Relaxed structures from a DFT study of gaseous CuCp; name: (cyclopentadienyl)copper

They can include metastable forms and fragments. An ion may have rearranged or come apart. Learned potentials proposed many of the starting structures.

The cation of CuCp (5 C, 1 Cu and 5 H atoms, charge +1, doublet), relaxed in ωB97X-D3(BJ):
11
pbc="F F F"
Cu -1.312 1.029 -0.424
C 0.696 0.854 0.534
C -0.245 -0.086 1.192
C -0.664 -1.018 0.249
C -0.014 -0.693 -0.991
C 0.826 0.475 -0.789
H 1.208 1.668 1.029
H -0.521 -0.056 2.237
H -1.324 -1.857 0.417
H -0.113 -1.242 -1.919
H 1.463 0.927 -1.535
